Relaxed point defects in KNbO3 (Amm2)

Each is one defect in a periodic cell, named by the atoms that it adds and removes. Nearby atoms may have rearranged, and its site needn't be the most stable one. Unless it was free, the lattice is the bulk crystal's, which may come from another functional.

One O vacancy (K12Nb12O35, charge +2), loosely relaxed in r2SCAN:
59
Lattice="-7.9314 0 -5.7422 -3.9657 -8.5739 -2.8711 -3.9657 -2.858 8.6133" pbc="T T T"
O -9.923 -4.364 -6.974
O -11.847 -8.462 -5.651
K -7.947 -0.028 -5.667
O -7.986 -8.46 -5.649
K -7.878 -5.681 -5.609
O -7.935 -2.866 -5.554
Nb -9.908 -8.79 -5.456
O -9.923 -7.096 -4.24
O -5.958 -1.308 -4.153
O -13.844 -9.976 -4.118
O -5.94 -7.14 -4.128
O -9.931 -4.284 -4.116
O -5.901 -4.285 -4.087
Nb -9.897 -5.7 -2.862
K -11.9 -8.58 -2.77
K -7.91 -8.575 -2.754
Nb -5.926 -5.733 -2.849
K -7.937 -2.894 -2.78
K -3.967 -2.865 -2.76
O -11.91 -5.706 -2.703
O -7.931 -5.729 -2.701
O -3.913 -5.805 -2.578
O -9.941 -9.988 -1.269
O -9.972 -7.167 -1.277
O -9.913 -4.265 -1.272
O -5.948 -1.461 -1.252
O -2.028 -1.466 -1.278
O -13.887 -9.999 -1.187
O -5.98 -7.144 -1.247
O -5.952 -4.279 -1.242
Nb -13.871 -8.464 -0.051
Nb -9.916 -8.577 0.013
Nb -5.947 -8.573 0.002
Nb -1.964 -2.86 0.013
Nb -9.904 -2.848 0.012
K -11.875 -5.684 0.096
K -7.961 -5.739 0.078
K -3.977 -5.715 0.127
Nb -5.941 -2.989 0.141
O -7.945 -8.581 0.166
O -3.979 -2.852 0.184
O -7.927 -2.842 0.182
O -11.953 -8.656 0.287
O -9.895 -10.001 1.609
O -9.92 -7.124 1.611
O -5.957 -7.111 1.602
O -9.908 -4.29 1.605
O -5.962 -4.269 1.612
O -1.972 -1.415 1.598
K -7.944 -8.576 2.934
Nb -9.898 -5.7 2.877
Nb -5.94 -5.723 2.891
K -7.939 -2.866 2.979
K -3.945 -2.843 2.978
O -7.927 -5.702 3.065
O -5.951 -7.117 4.445
O -5.966 -4.27 4.475
Nb -5.935 -2.84 5.737
O -3.969 -2.86 5.923

One Nb vacancy (K12Nb11O36, charge -5), loosely relaxed in r2SCAN:
59
Lattice="-7.9314 0 -5.7422 -3.9657 -8.5739 -2.8711 -3.9657 -2.858 8.6133" pbc="T T T"
K -11.805 -8.569 -8.395
O -9.912 -7.009 -7.169
K -8.015 -5.826 -5.653
O -11.993 -8.591 -5.578
O -7.961 -2.936 -5.638
O -7.839 -8.574 -5.534
O -5.962 -1.576 -4.277
O -13.903 -10.02 -4.171
O -5.989 -4.337 -4.171
O -5.932 -7.138 -4.114
O -9.886 -7.03 -4.053
O -9.872 -4.231 -4.127
K -11.788 -8.581 -2.888
K -8.026 -8.58 -2.865
Nb -9.898 -5.707 -2.84
Nb -5.94 -5.704 -2.814
O -3.981 -5.648 -2.767
K -7.83 -2.727 -2.751
K -4.081 -2.737 -2.759
O -11.886 -5.681 -2.685
O -7.909 -5.647 -2.651
O -13.863 -9.949 -1.352
O -9.872 -7.115 -1.263
O -5.975 -7.149 -1.313
O -9.922 -4.243 -1.252
O -2.019 -4.238 -1.314
O -9.917 -10.024 -1.226
O -5.923 -4.345 -1.232
O -1.966 -1.427 -1.24
O -5.938 -1.557 -1.127
Nb -5.849 -8.578 0.015
Nb -1.999 -2.863 0.047
Nb -9.953 -2.838 0.048
Nb -13.86 -8.647 0.115
O -11.883 -8.515 0.08
Nb -9.873 -8.523 0.084
K -3.865 -5.857 0.101
K -11.901 -5.709 0.109
K -7.927 -5.72 0.129
Nb -5.974 -2.878 0.108
O -7.94 -8.582 0.182
O -7.951 -2.911 0.237
O -3.951 -2.934 0.225
O -9.934 -4.323 1.545
O -9.899 -10.006 1.598
O -9.942 -7.228 1.571
O -5.936 -7.14 1.579
O -2.009 -1.434 1.553
O -5.962 -4.307 1.694
K -7.941 -8.575 2.971
O -7.938 -5.78 2.975
Nb -5.948 -5.785 2.965
Nb -9.932 -5.637 2.986
K -3.984 -2.852 2.992
K -8.025 -2.865 3.101
O -5.961 -7.071 4.446
O -5.937 -4.289 4.48
Nb -6.044 -2.858 5.792
O -3.934 -2.849 5.99

One interstitial O atom (K12Nb12O37, charge -2), loosely relaxed in r2SCAN:
61
Lattice="-7.9314 0 -5.7422 -3.9657 -8.5739 -2.8711 -3.9657 -2.858 8.6133" pbc="T T T"
K -11.883 -8.555 -8.533
O -9.916 -7.178 -7.061
Nb -9.885 -8.54 -5.709
O -7.916 -8.558 -5.649
K -7.938 -5.713 -5.623
O -7.968 -2.864 -5.639
O -11.861 -8.599 -5.527
O -13.868 -10.012 -4.159
O -5.926 -7.159 -4.205
O -9.905 -7.141 -4.189
O -10.008 -4.261 -4.226
O -5.917 -4.295 -4.207
O -5.973 -1.426 -4.18
K -11.866 -8.579 -2.775
K -7.917 -8.37 -2.822
O -7.937 -5.707 -2.847
Nb -5.952 -5.608 -2.776
K -7.924 -2.856 -2.771
Nb -9.933 -5.766 -2.689
O -11.883 -5.741 -2.717
O -3.956 -5.728 -2.744
O -6.119 -4.336 -1.363
O -13.832 -10.022 -1.316
O -10.076 -9.973 -1.286
O -5.933 -7.163 -1.305
O -9.875 -7.131 -1.319
O -9.866 -4.295 -1.325
O -5.83 -1.468 -1.281
O -2.047 -1.454 -1.303
O -3.959 -3.629 -0.7
Nb -5.932 -8.603 0.006
Nb -9.918 -8.707 0.117
O -11.883 -8.569 0.11
O -7.909 -8.594 0.113
Nb -13.874 -8.456 0.101
K -11.899 -5.703 0.105
K -7.931 -5.718 0.106
O -7.857 -2.872 0.126
Nb -9.752 -2.787 0.111
Nb -5.629 -2.822 0.058
K -3.959 -5.923 0.157
Nb -2.303 -2.913 0.155
O -3.954 -2.096 0.905
O -13.691 -7.195 1.519
O -5.845 -4.282 1.537
O -9.894 -9.995 1.562
O -9.921 -7.131 1.553
O -5.944 -7.133 1.576
O -9.904 -4.295 1.558
O -1.783 -1.399 1.587
Nb -10.055 -5.711 2.882
O -7.913 -5.692 2.948
Nb -5.992 -5.685 2.882
K -7.922 -8.575 2.969
K -7.918 -2.875 2.968
K -3.936 -2.93 3.217
O -5.949 -7.157 4.419
O -5.935 -4.276 4.427
K -7.936 -5.636 5.609
Nb -5.885 -2.913 5.937
O -3.941 -2.885 5.902

One interstitial K atom (K13Nb12O36, charge +1), loosely relaxed in r2SCAN:
61
Lattice="-7.9314 0 -5.7422 -3.9657 -8.5739 -2.8711 -3.9657 -2.858 8.6133" pbc="T T T"
O -9.944 -7.173 -7.022
Nb -9.937 -8.579 -5.705
K -7.962 -5.675 -5.669
O -7.972 -2.871 -5.672
K -7.962 -0.05 -5.659
O -11.933 -8.572 -5.56
O -7.99 -8.514 -5.53
O -10.009 -7.099 -4.178
O -5.962 -7.119 -4.158
O -9.981 -4.291 -4.122
O -5.985 -4.272 -4.089
O -5.989 -1.444 -4.091
Nb -9.912 -5.728 -2.889
K -7.954 -8.577 -2.776
K -11.913 -8.548 -2.751
Nb -5.961 -5.731 -2.836
K -7.937 -2.851 -2.786
O -4.024 -5.766 -2.667
O -7.968 -5.735 -2.742
K -4.12 -2.861 -2.736
O -11.928 -5.717 -2.49
O -9.785 -7.294 -1.367
O -9.776 -4.135 -1.365
O -6.011 -7.17 -1.274
O -5.996 -4.274 -1.27
O -13.926 -10.053 -1.235
O -9.968 -10.062 -1.208
O -2.154 -4.332 -1.167
O -5.981 -1.408 -1.237
O -2.147 -1.379 -1.152
Nb -13.921 -8.652 0.038
Nb -9.893 -8.647 0.019
Nb -5.954 -8.583 0.018
Nb -5.964 -2.857 0.022
Nb -9.895 -2.797 0.019
K -10.755 -5.716 0.084
K -7.836 -5.717 0.081
K -4.012 -5.732 0.082
Nb -2.028 -2.858 0.098
O -7.942 -8.632 0.204
O -11.931 -8.429 0.162
O -7.948 -2.814 0.216
O -4.034 -2.845 0.245
O -9.962 -9.944 1.641
O -5.96 -7.111 1.567
O -5.97 -4.324 1.582
O -5.977 -9.933 1.673
O -9.809 -7.182 1.707
O -9.821 -4.254 1.723
O -1.994 -1.465 1.657
Nb -5.967 -5.722 2.845
K -7.956 -8.592 2.98
Nb -9.883 -5.728 2.973
K -3.99 -2.888 3.008
K -7.968 -2.849 2.979
O -7.922 -5.72 3.107
O -6.128 -7.322 4.382
O -6.135 -4.104 4.378
K -5.198 -5.71 5.81
Nb -5.992 -2.785 5.774
O -4 -2.998 5.901

One interstitial Nb atom (K12Nb13O36, charge +5), loosely relaxed in r2SCAN:
61
Lattice="-7.9314 0 -5.7422 -3.9657 -8.5739 -2.8711 -3.9657 -2.858 8.6133" pbc="T T T"
O -9.965 -7.209 -7.052
O -10.011 -4.624 -6.71
Nb -9.97 -8.537 -5.72
O -7.936 -2.848 -5.711
O -7.922 -8.521 -5.611
K -7.912 -5.725 -5.628
O -11.886 -8.647 -5.484
O -6.08 -1.376 -4.271
O -5.945 -4.31 -4.16
O -5.904 -7.186 -4.113
O -9.876 -7.137 -4.144
O -9.805 -4.264 -4.04
Nb -5.989 -5.707 -2.894
K -11.904 -8.571 -2.763
K -7.894 -8.59 -2.782
K -3.976 -8.519 -2.763
Nb -9.9 -5.785 -2.774
O -11.88 -5.751 -2.702
K -7.838 -2.85 -2.668
O -7.883 -5.707 -2.628
O -3.924 -5.504 -2.534
Nb -3.678 -3.79 -1.425
O -2.506 -2.099 -1.36
O -13.917 -9.993 -1.329
O -9.875 -10.006 -1.279
O -9.9 -7.163 -1.297
O -9.948 -4.326 -1.276
O -5.651 -4.217 -1.295
O -9.976 -1.483 -1.304
O -5.768 -1.531 -1.28
O -5.889 -7.135 -1.205
Nb -10.032 -2.888 -0.056
Nb -13.771 -8.68 -0.04
O -7.927 -8.582 0.149
Nb -9.865 -8.443 0.102
K -11.982 -5.712 0.123
K -7.884 -5.654 0.083
O -7.945 -2.862 0.123
O -11.882 -8.593 0.155
Nb -5.968 -8.433 0.156
Nb -6.084 -2.706 0.199
K -3.995 -5.991 0.371
O -3.958 -3.258 0.379
Nb -1.806 -2.814 0.437
O -9.934 -7.146 1.538
O -9.906 -4.28 1.543
O -9.89 -9.977 1.585
O -5.981 -4.343 1.594
O -1.952 -1.356 1.564
O -5.943 -7.201 1.676
Nb -9.879 -5.619 2.821
O -7.944 -5.741 2.866
Nb -5.912 -5.641 2.938
K -7.954 -2.818 2.922
K -7.929 -8.533 2.998
K -3.984 -2.842 3.001
O -5.941 -4.219 4.4
O -6.053 -7.072 4.657
K -8.079 -5.234 5.197
Nb -5.989 -2.748 5.702
O -4.027 -2.955 5.985

O in place of one K atom (K11Nb12O37, charge +1), loosely relaxed in r2SCAN:
60
Lattice="-7.9314 0 -5.7422 -3.9657 -8.5739 -2.8711 -3.9657 -2.858 8.6133" pbc="T T T"
O -10.184 -7.23 -7.191
O -9.966 -4.327 -7.057
O -7.992 -8.49 -5.699
Nb -9.908 -8.768 -5.591
K -7.937 -5.743 -5.641
O -7.944 -2.939 -5.609
O -11.892 -8.586 -5.494
O -13.881 -10.017 -4.177
O -6.037 -7.164 -4.163
O -9.92 -7.118 -4.192
O -9.949 -4.278 -4.185
O -5.823 -4.359 -4.095
O -5.977 -1.493 -4.111
Nb -6.075 -5.774 -2.868
K -11.865 -8.608 -2.799
K -7.933 -8.629 -2.756
K -7.954 -2.908 -2.791
K -3.974 -2.886 -2.76
Nb -9.999 -5.857 -2.737
O -11.925 -5.705 -2.712
O -7.957 -5.667 -2.745
O -3.898 -6.095 -2.613
O -3.563 -7.443 -2.121
O -13.772 -9.904 -1.365
O -9.92 -9.987 -1.278
O -9.919 -7.14 -1.316
O -9.93 -4.269 -1.285
O -5.895 -4.297 -1.277
O -2.05 -1.463 -1.338
O -5.922 -1.439 -1.281
O -6.028 -7.109 -1.242
Nb -5.878 -8.585 -0.066
Nb -13.702 -8.506 -0.071
Nb -9.931 -2.822 -0.008
K -3.976 -5.756 0.133
K -11.879 -5.696 0.121
K -7.972 -5.735 0.088
Nb -5.96 -2.956 0.079
Nb -1.997 -2.991 0.126
O -7.916 -2.875 0.13
O -3.974 -2.837 0.149
Nb -9.803 -8.712 0.163
O -11.869 -8.558 0.201
O -7.894 -8.59 0.16
O -9.899 -9.982 1.577
O -9.897 -7.124 1.585
O -5.964 -7.124 1.608
O -9.899 -4.281 1.594
O -5.952 -4.27 1.577
O -1.972 -1.426 1.555
Nb -9.967 -5.657 2.858
Nb -6.021 -5.721 2.869
K -7.941 -8.598 2.972
O -7.942 -5.691 3.038
K -7.961 -2.863 2.98
K -3.961 -2.896 2.983
O -6 -7.096 4.466
O -5.964 -4.254 4.453
Nb -5.916 -2.997 5.91
O -3.974 -2.838 5.892

O in place of one K atom (K11Nb12O37, charge -3), loosely relaxed in r2SCAN:
60
Lattice="-7.9314 0 -5.7422 -3.9657 -8.5739 -2.8711 -3.9657 -2.858 8.6133" pbc="T T T"
O -9.922 -4.235 -7.035
O -11.909 -7.935 -6.721
Nb -10.268 -8.578 -5.791
K -7.922 -5.718 -5.651
O -7.968 -8.551 -5.614
O -7.946 -2.903 -5.588
O -11.909 -9.256 -4.905
O -10.061 -7.153 -4.22
O -5.95 -7.135 -4.193
O -9.948 -4.307 -4.162
O -5.949 -4.303 -4.164
O -5.953 -1.447 -4.128
Nb -9.912 -5.749 -2.866
K -7.933 -8.572 -2.789
Nb -5.892 -5.825 -2.812
O -7.969 -5.737 -2.829
K -7.945 -3.053 -2.82
K -4.003 -2.873 -2.804
O -11.903 -5.696 -2.674
O -3.962 -5.661 -2.705
K -11.894 -8.545 -2.574
O -13.88 -9.987 -1.291
O -9.91 -10.003 -1.268
O -9.877 -7.15 -1.307
O -6.179 -7.064 -1.318
O -9.91 -4.307 -1.289
O -5.978 -4.27 -1.289
O -5.792 -1.453 -1.261
O -2.048 -1.428 -1.291
Nb -9.785 -8.577 0.049
Nb -5.637 -8.577 -0.043
Nb -10.024 -2.855 0.016
Nb -6.003 -2.83 0.001
Nb -2.007 -2.825 0.015
Nb -13.841 -8.665 0.086
O -7.888 -8.564 0.14
O -11.864 -8.516 0.127
K -11.911 -5.72 0.094
K -7.942 -5.707 0.098
K -3.984 -5.571 0.09
O -7.946 -2.824 0.144
O -3.956 -2.869 0.201
O -5.839 -7.159 1.525
O -6.127 -10.051 1.609
O -9.907 -10.001 1.581
O -13.67 -9.912 1.574
O -9.913 -7.139 1.58
O -9.892 -4.331 1.601
O -5.959 -4.316 1.605
O -1.974 -1.454 1.62
Nb -5.956 -5.771 2.909
Nb -9.958 -5.722 2.923
K -7.932 -8.591 2.967
O -7.926 -5.76 3.003
K -7.967 -2.884 2.958
K -3.982 -2.862 2.957
O -5.952 -7.145 4.444
O -5.992 -4.285 4.446
Nb -6.078 -2.875 5.769
O -4.006 -2.932 5.901

O in place of one K atom (K11Nb12O37, charge +2, atomic moments summing to 0.9 μB), loosely relaxed in r2SCAN:
60
Lattice="-7.9314 0 -5.7422 -3.9657 -8.5739 -2.8711 -3.9657 -2.858 8.6133" pbc="T T T"
O -10.249 -7.259 -7.268
O -7.994 -8.472 -5.708
Nb -9.878 -8.806 -5.553
K -7.932 -5.743 -5.644
O -7.952 -2.946 -5.62
O -11.886 -8.569 -5.519
O -13.875 -10.006 -4.173
O -6.037 -7.162 -4.153
O -9.932 -7.116 -4.217
O -9.961 -4.273 -4.19
O -5.827 -4.36 -4.093
O -5.983 -1.486 -4.109
Nb -6.129 -5.768 -2.868
K -11.862 -8.616 -2.809
O -7.985 -5.661 -2.756
K -7.956 -2.914 -2.787
K -3.963 -2.9 -2.762
K -7.921 -8.634 -2.749
Nb -10.02 -5.866 -2.736
O -3.894 -6.182 -2.627
O -3.595 -7.393 -2.035
O -2.055 -1.47 -1.35
O -9.91 -9.989 -1.283
O -13.783 -9.886 -1.339
O -9.925 -7.14 -1.335
O -2.067 -4.373 -1.318
O -9.932 -4.266 -1.283
O -5.878 -4.318 -1.279
O -5.913 -1.452 -1.275
O -6.007 -7.112 -1.25
Nb -5.856 -8.593 -0.051
Nb -13.657 -8.441 -0.085
Nb -9.922 -2.829 -0.003
K -11.865 -5.677 0.122
K -7.975 -5.741 0.085
Nb -5.952 -2.985 0.102
Nb -1.992 -2.984 0.147
O -7.909 -2.873 0.125
O -3.975 -2.839 0.148
Nb -9.771 -8.728 0.157
O -7.884 -8.576 0.156
O -11.859 -8.533 0.199
K -3.983 -5.734 0.184
O -9.897 -9.971 1.566
O -9.893 -7.115 1.58
O -5.969 -7.121 1.603
O -9.907 -4.264 1.596
O -5.954 -4.267 1.58
O -1.97 -1.433 1.553
Nb -9.963 -5.666 2.846
Nb -6.026 -5.726 2.873
K -7.936 -8.599 2.971
O -7.949 -5.682 3.033
O -4.006 -5.702 3.026
K -7.947 -2.868 2.982
K -3.953 -2.902 2.993
O -6.002 -7.065 4.449
O -5.961 -4.248 4.452
Nb -5.904 -3.004 5.91
O -3.973 -2.825 5.902

O in place of one K atom (K11Nb12O37, charge -2, atomic moments summing to 0.9 μB), loosely relaxed in r2SCAN:
60
Lattice="-7.9314 0 -5.7422 -3.9657 -8.5739 -2.8711 -3.9657 -2.858 8.6133" pbc="T T T"
O -9.921 -4.253 -7.03
O -11.894 -7.982 -6.567
Nb -10.099 -8.585 -5.772
K -7.919 -5.711 -5.651
O -7.97 -8.559 -5.603
O -7.939 -2.897 -5.578
O -11.91 -9.179 -5.023
O -10.027 -7.149 -4.205
O -5.962 -7.141 -4.185
O -9.946 -4.3 -4.157
O -5.937 -4.312 -4.151
O -5.933 -1.442 -4.131
Nb -9.911 -5.735 -2.863
K -7.939 -8.576 -2.796
Nb -5.904 -5.809 -2.832
O -7.965 -5.726 -2.805
K -7.945 -3.027 -2.826
K -3.989 -2.889 -2.802
O -11.909 -5.71 -2.684
O -3.963 -5.717 -2.672
K -11.901 -8.55 -2.617
O -13.876 -9.992 -1.296
O -9.912 -9.995 -1.274
O -9.88 -7.148 -1.294
O -6.183 -7.086 -1.305
O -9.92 -4.296 -1.288
O -5.97 -4.271 -1.288
O -5.812 -1.439 -1.274
O -2.037 -1.436 -1.299
Nb -9.833 -8.579 0.038
Nb -5.795 -8.575 -0.039
Nb -10.012 -2.856 0.017
Nb -5.994 -2.846 0.001
Nb -2.003 -2.835 0.004
Nb -13.851 -8.663 0.068
O -11.869 -8.521 0.12
K -11.914 -5.722 0.089
K -7.951 -5.7 0.094
K -3.984 -5.586 0.112
O -7.94 -2.815 0.124
O -7.897 -8.579 0.152
O -3.956 -2.863 0.193
O -5.877 -7.154 1.544
O -9.918 -10.005 1.586
O -6.103 -10.032 1.604
O -13.656 -9.944 1.568
O -9.913 -7.139 1.585
O -9.896 -4.319 1.587
O -5.963 -4.307 1.597
O -1.993 -1.439 1.61
Nb -5.961 -5.764 2.908
Nb -9.954 -5.716 2.901
K -7.948 -2.883 2.939
K -7.938 -8.587 2.969
O -7.934 -5.745 3.01
K -3.99 -2.87 2.955
O -5.988 -4.283 4.45
O -5.967 -7.156 4.455
Nb -6.042 -2.878 5.769
O -4.005 -2.911 5.891

O in place of one Nb atom (K12Nb11O37, charge -1), loosely relaxed in r2SCAN:
60
Lattice="-7.9314 0 -5.7422 -3.9657 -8.5739 -2.8711 -3.9657 -2.858 8.6133" pbc="T T T"
K -11.926 -8.575 -8.506
O -9.866 -4.346 -6.97
O -9.88 -7.455 -6.942
O -9.822 -8.556 -6.221
O -12.039 -8.556 -5.588
K -7.972 -5.813 -5.597
O -7.817 -8.595 -5.543
O -7.887 -2.809 -5.456
O -13.922 -9.998 -4.118
O -5.922 -7.088 -4.138
O -9.893 -7.019 -4.06
O -9.9 -4.222 -4.089
O -5.906 -4.217 -4.085
O -5.926 -1.082 -4.07
K -11.811 -8.569 -2.929
K -7.997 -8.575 -2.879
Nb -9.91 -5.714 -2.834
Nb -5.954 -5.718 -2.799
O -11.927 -5.7 -2.682
O -7.907 -5.639 -2.674
K -7.894 -2.769 -2.744
K -4.002 -2.766 -2.733
O -3.909 -5.765 -2.614
O -9.923 -10.018 -1.284
O -6.026 -7.136 -1.301
O -13.859 -9.967 -1.233
O -9.964 -7.14 -1.227
O -5.912 -4.353 -1.243
O -9.932 -4.255 -1.191
O -5.945 -1.543 -1.225
O -1.946 -1.477 -1.247
Nb -9.901 -8.631 -0.012
Nb -5.91 -8.576 0.014
Nb -13.864 -8.474 -0.039
Nb -5.955 -2.864 -0.014
Nb -9.918 -2.842 0.048
K -3.907 -5.811 0.121
K -11.898 -5.689 0.105
K -7.94 -5.715 0.083
Nb -1.995 -2.874 0.078
O -8.009 -8.566 0.206
O -7.943 -2.885 0.213
O -3.94 -2.92 0.184
O -11.933 -8.641 0.261
O -9.884 -10.006 1.597
O -9.958 -7.167 1.607
O -6.029 -7.109 1.611
O -5.963 -4.287 1.641
O -2.064 -1.417 1.57
O -9.918 -4.309 1.665
Nb -9.918 -5.82 2.844
Nb -5.942 -5.673 2.876
K -7.935 -8.592 2.967
K -7.904 -2.865 2.955
K -3.961 -2.854 2.981
O -7.969 -5.661 3.135
O -5.952 -7.123 4.469
O -5.908 -4.29 4.475
Nb -5.967 -2.862 5.769
O -3.947 -2.848 6.003

O in place of one Nb atom (K12Nb11O37, charge -3), loosely relaxed in r2SCAN:
60
Lattice="-7.9314 0 -5.7422 -3.9657 -8.5739 -2.8711 -3.9657 -2.858 8.6133" pbc="T T T"
K -11.808 -8.544 -8.387
O -9.955 -6.935 -7.161
O -9.894 -4.186 -7.037
K -8.031 -5.814 -5.66
O -12.031 -8.611 -5.593
O -7.932 -2.743 -5.498
O -6.102 -7.129 -4.16
O -13.932 -10.023 -4.149
O -6.01 -4.251 -4.14
O -9.862 -4.217 -4.127
O -9.843 -7.028 -4.036
O -5.423 -0.571 -3.035
K -11.811 -8.563 -2.878
K -8.029 -8.597 -2.856
Nb -9.889 -5.7 -2.826
Nb -5.967 -5.722 -2.826
O -4.014 -5.661 -2.814
O -11.891 -5.679 -2.714
K -3.994 -2.861 -2.733
K -7.821 -2.72 -2.729
O -7.923 -5.579 -2.609
O -13.885 -9.948 -1.349
O -5.997 -7.145 -1.334
O -9.901 -10.026 -1.184
O -9.884 -7.114 -1.239
O -5.906 -4.362 -1.239
O -9.995 -4.242 -1.209
O -2.046 -1.378 -1.243
O -6.021 -1.541 -0.977
Nb -9.887 -8.59 0.031
Nb -5.89 -8.571 0.022
Nb -13.857 -8.626 0.091
O -11.887 -8.486 0.103
K -3.854 -5.866 0.111
K -11.899 -5.708 0.107
K -7.936 -5.736 0.126
Nb -5.906 -2.972 0.102
Nb -9.876 -2.841 0.061
Nb -1.968 -2.843 0.08
O -3.944 -2.956 0.226
O -7.973 -2.946 0.221
O -7.994 -8.523 0.267
O -9.953 -9.971 1.644
O -9.989 -7.113 1.648
O -5.948 -7.12 1.575
O -9.981 -4.282 1.607
O -2.102 -1.411 1.571
O -6.004 -4.27 1.723
Nb -9.896 -5.733 2.915
K -7.936 -8.572 2.981
Nb -5.924 -5.786 2.957
O -7.952 -5.74 2.996
K -3.96 -2.859 3.005
K -7.948 -2.816 2.98
O -5.985 -7.027 4.445
O -9.701 -4.19 4.387
O -5.915 -4.261 4.489
O -8.002 -2.965 5.673
Nb -5.929 -2.878 5.793
O -4.035 -2.826 5.97

O in place of one Nb atom (K12Nb11O37, charge -5), loosely relaxed in r2SCAN:
60
Lattice="-7.9314 0 -5.7422 -3.9657 -8.5739 -2.8711 -3.9657 -2.858 8.6133" pbc="T T T"
K -11.782 -8.569 -8.366
O -9.924 -6.866 -7.108
K -8.01 -5.822 -5.643
O -7.961 -2.943 -5.642
O -12.078 -8.464 -5.425
O -7.774 -8.486 -5.425
O -13.924 -10.024 -4.159
O -5.999 -4.348 -4.197
O -5.869 -7.132 -4.097
O -9.864 -4.232 -4.141
O -9.884 -7.033 -4.047
O -6.019 -0.689 -3.43
K -11.819 -8.57 -2.839
K -7.998 -8.568 -2.834
Nb -9.902 -5.701 -2.847
Nb -5.94 -5.718 -2.82
O -3.981 -5.606 -2.777
O -11.888 -5.669 -2.699
O -7.906 -5.644 -2.663
K -7.82 -2.699 -2.744
K -4.091 -2.692 -2.748
O -13.862 -9.969 -1.317
O -9.876 -7.124 -1.267
O -5.976 -7.142 -1.318
O -5.924 -4.323 -1.252
O -9.91 -4.23 -1.27
O -2.033 -4.179 -1.343
O -9.924 -10.049 -1.186
O -1.944 -1.398 -1.217
O -5.941 -1.501 -1.005
Nb -9.895 -8.575 0.035
Nb -5.901 -8.58 0.032
Nb -1.986 -2.852 0.04
Nb -13.873 -8.608 0.094
O -11.886 -8.504 0.081
K -3.886 -5.819 0.114
K -11.905 -5.704 0.083
K -7.927 -5.727 0.099
Nb -9.936 -2.863 0.066
Nb -5.959 -2.915 0.108
O -7.974 -8.546 0.204
O -7.948 -2.91 0.248
O -3.949 -2.931 0.243
O -9.926 -4.363 1.504
O -9.886 -9.984 1.606
O -9.97 -7.224 1.556
O -5.996 -7.106 1.588
O -1.977 -1.429 1.571
O -5.972 -4.271 1.717
Nb -9.925 -5.79 2.872
K -7.922 -8.592 2.971
O -7.938 -5.799 2.971
Nb -5.96 -5.772 2.96
K -3.967 -2.86 3.002
K -8.047 -2.863 3.135
O -9.907 -4.499 4.209
O -5.946 -7.035 4.447
O -5.965 -4.277 4.491
Nb -6.002 -2.848 5.797
O -3.922 -2.85 6.014

O in place of one Nb atom (K12Nb11O37, charge -2, atomic moments summing to 0.9 μB), loosely relaxed in r2SCAN:
60
Lattice="-7.9314 0 -5.7422 -3.9657 -8.5739 -2.8711 -3.9657 -2.858 8.6133" pbc="T T T"
K -11.819 -8.543 -8.395
O -9.969 -6.943 -7.164
O -9.876 -4.184 -7.038
K -8.033 -5.812 -5.656
O -12.036 -8.6 -5.589
O -7.924 -2.72 -5.506
O -6.09 -7.115 -4.173
O -13.917 -10.039 -4.145
O -9.861 -4.206 -4.123
O -6.018 -4.202 -4.131
O -9.87 -7.02 -4.035
O -5.756 -1.225 -4.038
O -5.498 -0.38 -3.021
K -11.784 -8.577 -2.903
K -8.022 -8.586 -2.855
O -4.177 -0.069 -2.87
Nb -9.885 -5.692 -2.828
Nb -5.957 -5.73 -2.821
O -4.017 -5.659 -2.825
O -11.9 -5.663 -2.695
K -3.966 -2.878 -2.738
K -7.843 -2.737 -2.734
O -7.925 -5.585 -2.628
O -13.881 -9.952 -1.349
O -6.013 -7.147 -1.337
O -2.085 -1.361 -1.256
O -9.903 -10.042 -1.234
O -9.884 -7.14 -1.249
O -5.902 -4.389 -1.235
O -9.98 -4.266 -1.166
O -5.949 -1.595 -1.082
Nb -9.892 -8.619 -0.011
Nb -5.894 -8.576 0.016
Nb -13.85 -8.631 0.084
O -11.893 -8.506 0.097
K -3.865 -5.852 0.11
K -11.895 -5.725 0.09
K -7.925 -5.738 0.113
Nb -5.872 -2.977 0.075
Nb -1.953 -2.851 0.079
Nb -9.823 -2.837 0.066
O -3.925 -2.967 0.228
O -7.938 -2.925 0.209
O -8.011 -8.569 0.281
O -9.993 -7.141 1.61
O -5.981 -7.126 1.579
O -2.1 -1.406 1.565
O -10.009 -10.008 1.65
O -9.957 -4.26 1.68
O -5.998 -4.284 1.697
Nb -9.895 -5.805 2.867
Nb -5.917 -5.789 2.947
K -7.918 -8.583 2.98
O -7.977 -5.712 3.041
K -3.954 -2.869 2.997
K -7.927 -2.845 2.987
O -5.98 -7.036 4.433
O -5.957 -4.257 4.508
Nb -5.852 -2.882 5.806
O -4.008 -2.829 5.973
